Relaxed point defects in Ni3Ga2Ge (P63/mmc)

Each is one defect in a periodic cell, named by the atoms that it adds and removes. Nearby atoms may have rearranged, and its site needn't be the most stable one. Unless it was free, the lattice is the bulk crystal's, which may come from another functional.

One interstitial C atom (CGa4Ge2Ni6), relaxed in r2SCAN with the lattice free:
13
Lattice="-2.4817 -4.2971 -0.26 -4.9628 0.0003 0.0004 -0.0006 -0.4803 -8.3057" pbc="T T T"
Ni -4.964 -4.571 -8.479
Ga -2.483 -4.556 -8.513
Ni -3.702 -2.398 -8.401
Ni -1.264 -2.398 -8.401
Ga -4.964 -3.174 -6.492
Ge -2.483 -1.888 -6.399
Ni -2.483 -0.541 -4.545
Ga -4.964 -0.481 -4.359
Ni -6.197 -2.682 -4.34
Ni -3.731 -2.682 -4.34
C -4.964 -3.75 -3.315
Ga -2.482 -1.357 -2.194
Ge -4.964 -2.411 -1.975
